Relaxed structures: amorphous Si50Ca32Y18 oxynitride with 24% N

A learned potential made each cell by melting and quenching, and DFT then relaxed it at 0 K.

A cell of the glass, with its volume free (Ca13N14O44Si20Y8), relaxed in r2SCAN+rVV10:
99
Lattice="10.904 0 0 0 10.904 0 0 0 10.904" pbc="T T T"
O 10.304 3.804 0.52
Y 5.907 9.426 0.507
O 9.263 1.34 0.734
Ca 2.068 0.129 0.83
Si 10.657 2.235 0.761
N 0.525 7.101 0.793
O 7.608 7.871 0.963
Si 5.358 4.564 1.31
Ca 9.028 5.752 1.264
O 4.87 7.626 1.349
O 0.041 9.781 1.367
O 3.808 4.97 1.54
Y 7.151 1.465 1.61
O 5.663 3.065 1.734
Si 0.143 8.235 2.037
O 5.539 0.1 2.092
O 0.649 1.864 2.052
O 6.495 5.578 2.06
O 8.179 10.195 2.204
Si 8.164 8.565 2.332
Ca 2.961 2.846 2.377
Si 5.824 7.056 2.514
O 3 0.573 2.677
Ca 2.727 6.515 2.943
N 9.586 7.849 2.878
Y 10.099 0.323 2.965
O 8.565 1.979 3.233
O 1.244 8.186 3.248
Si 4.415 0.16 3.348
N 6.856 8.101 3.435
O 9.005 4.695 3.483
O 1.193 4.84 3.492
O 4.913 6.447 3.737
N 4.396 9.522 4.04
Si 9.037 3.216 4.168
N 4.707 1.397 4.516
O 10.598 2.822 4.636
Ca 10.727 6.471 4.644
Si 5.86 9.034 4.617
O 2.47 2.953 4.693
Si 1.079 3.826 4.753
Y 7.307 5.481 4.842
O 10.117 10.574 4.928
Ca 2.26 9.24 5.001
O 7.886 3.254 5.342
Ca 8.819 8.87 5.307
Si 4.56 6.583 5.393
O 6.853 10.097 5.375
N 2.969 6.984 5.468
Si 3.439 1.878 5.596
O 5.647 7.847 5.801
Y 6.403 1.457 5.941
N 5.362 5.194 5.928
O 8.735 6.589 5.881
N 2.291 0.687 6.056
N 0.842 4.684 6.181
Ca 10.349 1.135 6.558
O 0.518 7.986 6.618
N 4.373 2.654 6.877
Si 4.818 4.281 7.208
Y 2.022 6.307 7.305
O 9.846 3.137 7.535
Si 2.101 0.07 7.578
Si 0.138 4.169 7.623
O 9.113 8.96 7.589
Si 10.752 8.966 7.724
Ca 6.335 8.914 7.801
N 6.13 0.473 7.968
O 3.213 9.789 7.959
N 0.518 10.482 7.961
O 3.799 5.16 8.145
Ca 8.929 6.665 8.18
O 6.146 3.949 8.305
O 10.784 5.503 8.511
O 8.827 0.878 8.611
O 1.32 3.512 8.639
O 2.586 1.213 8.697
O 6.537 6.611 8.722
Si 7.316 0.539 9.126
Y 4.791 1.892 9.13
O 10.807 8.296 9.312
Si 6.669 5.141 9.354
Ca 8.954 2.946 9.543
O 2.081 6.715 9.54
O 4.871 8.624 9.541
Si 1.729 2.262 9.594
Si 3.569 9.624 9.571
O 8.167 4.99 9.915
O 7.557 10.083 10.033
Ca 4.238 6.578 10.078
Y 9.985 10.521 10.07
O 6.865 1.736 10.226
N 0.428 1.488 10.283
Si 1.211 7.87 10.326
O 4.239 0.004 10.372
N 2.26 9.154 10.487
O 5.626 4.858 10.611
Ca 1.187 4.965 10.611
O 2.754 2.822 10.723

A cell of the glass, with its volume free (Ca14N15O46Si22Y7), relaxed in r2SCAN+rVV10:
104
Lattice="11.0533 0 0 0 11.0533 0 0 0 11.0533" pbc="T T T"
Ca 10.426 5.309 0.121
Si 4.528 7.705 0.191
N 5.41 9.191 0.313
O 8.375 6.148 0.474
O 2.137 10.244 0.571
O 10.499 10.722 0.565
Si 8.874 7.629 0.945
Si 2.786 4.145 0.995
O 1.696 5.388 1.027
Y 1.498 7.752 1.079
N 7.658 10.744 1.062
Ca 6.674 5.005 1.243
N 9.168 1.857 1.366
Si 9.24 0.161 1.488
Ca 6.464 1.761 1.527
O 4.283 4.542 1.546
Si 6.635 9.503 1.458
O 3.861 7.547 1.748
N 10.338 7.495 1.815
O 4.307 0.999 1.939
N 2.216 2.888 1.938
O 7.508 8.134 1.869
O 10.147 4.29 2.002
Si 9.209 3.104 2.583
Ca 3.414 10.176 2.742
O 7.651 3.526 2.801
Si 3.369 1.994 2.869
O 5.893 9.702 3.018
O 9.759 10.797 3
Y 0.937 4.337 3.225
Si 4.277 4.688 3.271
O 2.041 8.229 3.271
O 5.684 5.523 3.373
Si 3.391 7.258 3.379
Si 10.003 7.154 3.467
N 2.956 5.674 3.702
O 8.55 6.43 3.69
O 6.889 0.983 3.769
O 2.606 0.936 3.895
N 4.287 3.095 3.859
Y 6.599 7.372 3.947
O 9.953 2.864 4.04
O 11.023 6.048 4.136
Si 6.582 10.592 4.265
O 4.396 7.977 4.423
Si 9.584 9.963 4.377
N 10.213 8.438 4.581
O 7.902 9.638 4.586
Ca 6.445 2.939 4.668
Ca 0.53 1.259 4.792
O 1.371 3.431 5.234
Ca 9.159 4.89 5.205
Ca 1.16 7.498 5.346
O 10.045 10.87 5.617
O 5.701 10.475 5.678
O 6.96 4.632 5.902
O 7.112 7.193 6.062
Ca 3.444 2.281 6.156
O 5.752 1.912 6.693
Si 1.006 3.991 6.691
O 0.344 5.532 6.694
O 1.68 0.777 6.757
Si 6.589 5.852 6.91
Y 8.566 8.845 6.85
Si 6.201 0.405 7.037
O 7.784 0.166 7.141
Ca 5.023 8.693 7.213
O 10.973 3.038 7.436
O 5.052 6.305 7.377
O 2.375 4.06 7.569
Ca 9.965 0.845 7.739
O 1.755 7.36 7.917
O 7.438 5.391 8.208
Si 0.347 6.369 8.155
O 6.988 8.633 8.236
Si 2.096 0.352 8.264
N 10.038 7.299 8.26
O 5.494 10.848 8.366
N 2.85 9.865 8.474
O 9.659 9.856 8.486
Ca 7.032 3.201 8.609
N 3.158 1.586 8.846
O 4.914 3.829 8.804
Y 3.605 5.601 8.878
Si 2.128 8.51 9.142
O 0.837 5.397 9.346
N 0.802 0.565 9.417
Y 1.08 2.92 9.384
Si 10.077 8.577 9.41
O 8.566 1.475 9.569
Si 4.163 2.658 9.612
Ca 7.628 10.392 9.603
Ca 7.321 6.985 9.655
N 0.645 8.824 10.049
N 3.157 7.666 10.208
Y 4.168 10.873 10.263
O 10.274 3.27 10.371
O 3.045 3.747 10.438
O 5.181 1.819 10.539
N 8.912 8.524 10.602
Si 0.764 10.511 10.7
Si 8.917 2.49 10.798
O 5.379 6.415 10.763
O 7.589 3.435 10.907

A cell of the glass, with its volume free (Ca13N14O46Si21Y8), relaxed in r2SCAN+rVV10:
102
Lattice="11.0889 0 0 0 11.0889 0 0 0 11.0889" pbc="T T T"
Ca 8.88 2.628 0.092
O 6.328 10.724 0.11
N 1.575 4.14 0.434
Si 8.698 7.976 0.369
Si 2.727 5.509 0.472
O 10.459 0.14 0.639
Ca 10.804 5.962 0.624
O 10.282 8.159 0.664
O 1.762 6.772 0.785
Ca 2.181 9.095 0.781
O 3.801 10.609 1.201
O 5.41 1.755 1.274
Si 6.566 0.613 1.441
O 7.306 4.706 1.44
O 7.997 1.31 1.541
N 1.132 1.56 1.518
Y 5.323 8.997 1.478
O 3.697 5.311 1.745
O 7.74 7.897 1.654
Si 0.902 3.223 1.756
O 10.308 3.619 1.798
Si 0.104 0.269 2.183
Y 5.22 3.758 2.231
O 3.236 8.307 2.531
O 0.858 9.984 2.534
O 6.227 10.782 2.757
N 10.336 6.106 2.989
O 3.409 2.866 3.065
Ca 2.001 6.206 3.148
Ca 3.989 0.645 3.18
Y 8 6.149 3.159
N 1.02 3.892 3.376
Si 10.392 4.472 3.373
O 10.398 0.641 3.522
O 5.778 8.294 3.473
Ca 8.528 1.778 3.626
Ca 10.41 8.421 3.588
O 6.066 2.434 3.827
O 5.828 5.628 3.944
Si 2.924 8.563 4.09
Si 2.341 3.168 4.228
N 9.091 3.972 4.352
Si 5.308 7.115 4.401
O 1.423 8.059 4.528
O 3.696 7.098 4.618
O 8.217 7.859 4.551
O 3.255 10.02 4.656
Ca 6.687 9.881 4.932
O 1.982 1.755 4.951
Ca 1 10.809 5.133
Si 6.245 1.982 5.367
O 2.943 4.1 5.44
O 7.488 0.921 5.474
O 10.437 9.33 5.775
Si 8.45 4.167 5.953
Si 7.677 7.302 6.004
N 5.933 7.428 5.985
O 6.776 3.466 6.054
N 4.907 1.381 6.198
Ca 4.915 5.064 6.174
N 8.166 5.779 6.363
Y 2.852 2.296 6.948
Ca 1.385 7.72 6.895
O 8.114 8.55 6.997
O 3.507 7.787 7.192
Si 9.695 9.025 7.163
N 9.065 3.381 7.314
Si 5.037 8.194 7.321
N 5.611 9.803 7.395
Si 4.901 0.246 7.511
O 1.018 0.973 7.473
O 4.622 3.883 8.038
O 10.356 7.791 8.019
Y 10.023 1.582 8.054
O 1.293 9.533 8.058
O 9.507 10.384 8.089
N 3.408 0.42 8.262
Y 6.903 2.874 8.344
Ca 9.273 5.694 8.45
Si 1.842 10.972 8.483
O 5.548 7.245 8.622
O 5.806 0.971 8.74
O 2.181 3.595 8.886
Y 7.356 10.458 9.1
O 8.276 1.425 9.343
Si 3.743 4.059 9.395
O 11.066 5.037 9.557
Ca 10.713 9.361 9.825
Si 0.874 3.768 9.945
O 7.516 4.286 9.914
N 3.563 5.645 10.028
Si 4.756 6.917 10.015
N 11.058 2.341 10.072
O 8.346 8.923 10.228
N 1.561 11.054 10.178
O 4.233 3.03 10.509
Y 4.209 0.801 10.596
O 8.621 6.369 10.839
O 4.211 8.221 10.763
Si 0.605 1.058 10.992
O 5.977 6.321 10.964
Si 7.285 5.399 11.062

A cell of the glass, with its volume free (Ca13N14O44Si20Y8), relaxed in r2SCAN+rVV10:
99
Lattice="11.0278 0 0 0 11.0278 0 0 0 11.0278" pbc="T T T"
O 3.74 2.138 0.019
O 9.937 9.306 0.129
O 10.234 0.766 0.188
O 6.428 4.909 0.221
N 3.54 8.438 0.32
Si 9.048 10.665 0.326
O 7.69 2.688 0.405
Y 5.482 7.431 0.425
O 9.835 6.266 0.514
Y 4.143 10.7 0.494
Si 2.288 2.126 0.796
N 6.272 9.524 0.823
Ca 4 4.498 0.868
Si 7.149 3.895 1.285
O 2.186 0.601 1.434
O 2.252 6.078 1.461
O 1.242 8.535 1.498
Si 2.641 7.718 1.562
Ca 9.496 2.316 1.721
O 10.871 4.253 1.818
N 8.31 11.002 1.816
Si 9.819 5.519 1.91
Y 0.326 10.373 1.891
O 2.48 3.157 2.076
O 8.321 4.708 2.144
O 5.073 6.125 2.121
O 5.332 0.517 2.157
Si 6.652 10.526 2.173
O 6.112 3.414 2.462
O 3.44 7.951 3.01
O 10.796 1.204 3.088
N 10.22 6.319 3.337
Ca 3.556 1.407 3.44
Y 1.443 4.923 3.385
Si 4.442 6.718 3.499
O 10.354 9.333 3.551
N 6.716 9.972 3.803
O 7.983 2.004 3.895
Si 6.548 2.789 3.96
Si 10.039 7.811 4.137
Y 8.865 10.979 4.133
N 3.508 5.608 4.339
O 5.752 7.318 4.33
O 1.768 0.325 4.499
Si 0.567 1.403 4.493
O 5.315 1.976 4.618
Ca 8.21 5.59 4.635
Si 6.782 8.554 4.7
O 1.184 2.912 4.776
N 8.427 7.897 4.831
O 6.85 3.991 5.016
O 10.992 7.753 5.439
O 10.437 1.127 5.577
Si 3.012 5.939 5.925
Ca 0.486 9.905 5.89
Ca 5.759 0.132 6.037
N 1.474 5.111 6.045
O 2.631 7.593 6.131
O 9.208 10.096 6.226
Ca 8.721 2.581 6.27
Si 1.67 3.455 6.35
N 6.724 8.925 6.388
Si 8.435 8.7 6.476
O 3.186 2.999 6.619
Ca 5.297 3.512 6.568
O 9.16 4.938 6.698
O 6.867 1.675 7.085
N 4.121 5.654 7.194
Y 0.002 6.471 7.168
O 3.987 0.627 7.443
O 0.937 2.731 7.623
O 9.121 7.81 7.642
Si 2.482 8.149 7.659
Ca 5.759 7.42 7.795
O 1.211 9.14 7.819
O 3.889 8.983 8.012
Si 8.934 4.611 8.328
N 8.88 2.981 8.635
Si 4.018 10.545 8.594
Y 2.969 2.345 8.823
O 7.461 5.414 8.815
Si 3.428 5.757 8.772
N 2.116 6.908 8.771
O 5.592 3.471 9.043
O 10.153 5.495 9.005
Y 7.062 1.798 9.208
Ca 10.697 1.781 9.208
O 2.783 4.446 9.539
N 5.44 10.746 9.502
Si 6.075 4.918 9.6
O 2.753 10.895 9.599
N 4.862 6.082 9.7
O 6.859 8.289 9.652
Ca 9.006 7.477 9.9
O 8.004 10.768 10.047
Ca 1.489 8.912 10.171
Si 6.631 9.8 10.21
O 1.22 2.575 10.683
Ca 0.751 5.056 10.676

A cell of the glass, with its volume free (Ca14N15O46Si22Y7), relaxed in r2SCAN+rVV10:
104
Lattice="11.2172 0 0 0 11.2172 0 0 0 11.2172" pbc="T T T"
O 1.723 6.983 0.054
Ca 7.127 1.706 0.264
Ca 9.739 10.678 0.3
O 4.1 4.672 0.506
O 2.174 9.445 0.529
Y 6.3 8.831 0.635
O 2.923 0.725 0.776
Si 1.608 10.92 0.819
Si 4.932 3.469 1.134
O 6.489 3.816 1.096
O 6.386 10.974 1.144
O 9.299 4.621 1.254
N 9.235 1.739 1.426
Ca 9.881 6.974 1.494
N 0.48 3.545 1.56
Si 10.061 3.229 1.81
Y 2.407 7.678 2.045
O 9.16 9.449 2.037
O 2.222 5.424 2.196
O 7.564 7.447 2.235
O 4.564 8.316 2.315
O 1.025 11.027 2.325
Ca 7.407 5.186 2.535
O 4.568 2.783 2.604
Si 6.131 11.216 2.757
Si 1.289 4.276 2.863
O 0.185 7.68 2.996
Si 8.062 8.788 3
Si 8.681 1.644 3.079
N 6.902 1.503 3.198
Ca 2.796 1.095 3.271
N 6.737 9.71 3.432
N 4.571 10.917 3.353
N 9.436 3.197 3.491
Si 4.984 9.282 3.59
Ca 10.783 9.956 3.614
Si 5.723 2.625 3.839
O 2.001 3.147 3.828
O 9.255 0.472 4.035
O 6.385 4.067 4.125
N 0.291 5.088 4.058
O 8.988 5.807 4.159
Si 0.575 6.827 4.389
O 2.137 7.242 4.448
O 8.847 8.488 4.412
Si 9.938 4.467 4.498
O 4.884 8.57 5.027
O 5.051 2.15 5.244
Si 9.14 7.075 5.256
O 2.427 0.648 5.732
N 10.761 7.204 5.736
O 0.039 10.415 5.744
Y 1.154 3.331 5.784
Ca 6.909 9.108 5.899
N 10.116 4.043 6.117
Ca 3.603 7.07 6.086
Ca 9.36 0.779 6.193
N 7.799 6.971 6.238
Ca 6.309 4.219 6.308
Si 1.093 0.152 6.502
O 0.225 1.538 6.806
O 1.843 5.219 6.779
O 4.419 5.038 6.985
Y 4.126 1.331 7.111
O 8.102 2.58 7.267
O 2.694 2.942 7.462
Ca 10.739 9.043 7.503
O 8.643 10.247 7.483
Si 9.373 3.658 7.561
Si 3.045 4.565 7.683
Ca 11.211 5.906 7.758
Si 7.827 6.63 7.858
O 4.012 8.244 7.908
O 5.635 2.684 8.005
O 8.462 5.058 8.031
O 1.29 10.778 8.009
O 6.251 9.542 8.095
O 9.146 7.474 8.528
Si 7.08 2.222 8.61
N 6.363 6.782 8.646
Si 5.405 8.188 8.72
O 0.989 7.793 8.773
Si 7.588 10.333 8.787
N 10.36 3.292 8.857
Y 0.73 1.669 9.125
N 7.291 0.707 9.213
O 3.039 5.005 9.215
O 3.604 0.618 9.313
Ca 2.736 9.38 9.443
Ca 5.311 4.836 9.663
O 7.366 3.334 9.774
O 11.102 5.771 10.112
Si 8.964 8.024 10.127
N 8.006 9.423 10.182
O 2.262 2.62 10.346
Y 9.105 4.656 10.322
Si 0.489 7.331 10.262
O 4.956 8.548 10.259
Si 3.427 1.519 10.648
O 0.579 0.214 10.846
N 10.483 8.36 10.806
O 8.32 6.73 10.9
O 4.799 2.257 11.182
Y 1.917 4.722 11.196

A cell of the glass, with its volume free (Ca13N13O44Si20Y7), relaxed in r2SCAN+rVV10:
97
Lattice="10.9092 0 0 0 10.9092 0 0 0 10.9092" pbc="T T T"
Ca 0.611 0.984 0.019
Si 8.426 2.167 0.202
Ca 7.391 6.947 0.244
Ca 3.523 9.027 0.227
O 9.43 5.658 0.325
Si 6.788 10.337 0.344
O 7.445 3.411 0.374
O 4.189 2.615 0.514
O 10.464 8.397 0.484
Si 9.502 9.639 0.815
O 9.81 2.34 0.981
N 7.854 9.202 1.028
O 5.294 10.458 0.963
O 7.538 0.922 1.087
O 1.404 4.687 1.196
O 4.21 5.658 1.496
Y 0.274 6.711 1.495
Ca 5.647 3.954 1.64
O 10.141 10.703 1.842
O 1.572 2.004 1.91
O 2.353 7.638 2.034
O 2.539 10.231 1.989
Y 3.808 1.115 2.09
Ca 9.018 4.346 2.113
Si 1.51 3.595 2.423
O 7.102 5.638 2.353
Si 7.246 1.275 2.785
O 5.804 1.986 2.819
Si 2.077 8.993 2.903
Y 10.517 1.471 3.144
O 9.84 6.351 3.116
O 0.076 3.696 3.249
Ca 7.25 8.817 3.196
O 8.396 2.276 3.305
O 0.503 8.915 3.32
Y 3.624 6.117 3.498
N 2.792 3.777 3.551
O 5.65 7.362 3.732
O 7.12 0.038 3.842
Si 6.512 5.971 3.834
O 2.909 8.911 4.32
O 3.715 1.163 4.392
N 5.431 4.843 4.444
Si 9.339 6.761 4.617
N 9.107 8.437 4.731
Si 10.603 9.249 4.748
Si 2.907 2.563 4.8
O 7.814 6.077 4.839
O 10.212 10.879 4.804
O 1.977 6.566 4.911
O 1.38 2.143 5.229
Ca 5.83 1.691 5.257
Ca 0.96 4.625 5.457
Si 2.091 8.029 5.618
O 10.138 5.93 5.739
Si 5.318 4.32 6.032
N 0.755 8.968 6.039
Ca 8.079 10.185 5.997
N 3.886 3.198 6.11
Ca 3.801 10.259 6.143
Ca 8.679 4.404 6.353
O 6.664 3.433 6.479
Y 0.285 0.722 6.684
O 3.281 8.123 6.691
O 6.043 0.043 6.9
O 9.971 2.624 7.064
O 2.281 0.369 7.494
Si 3.47 4.128 7.536
O 1.994 4.758 7.493
N 4.89 5.108 7.492
N 9.439 10.571 7.699
Ca 4.461 7.359 8.313
Si 5.666 0.109 8.555
Si 9.771 2.96 8.665
N 8.946 4.46 8.733
Ca 10.647 8.566 8.797
N 4.327 9.956 8.755
Si 2.773 10.614 8.884
N 5.388 1.736 9.022
O 3.341 3.385 9.044
Y 6.619 3.724 8.995
Si 8.644 0.119 9.066
O 8.597 7.154 9.216
N 8.604 1.847 9.42
O 0.305 2.804 9.414
O 0.169 6.26 9.372
N 7.033 10.485 9.541
Si 9.491 5.857 9.579
O 1.696 9.659 9.619
Y 1.567 4.678 9.759
Si 4.028 2.139 9.892
O 2.857 0.963 10.033
O 3.193 6.229 9.963
O 9.639 10.492 10.295
O 5.711 5.143 10.372
O 5.201 7.605 10.759
Si 4.516 6.125 10.903
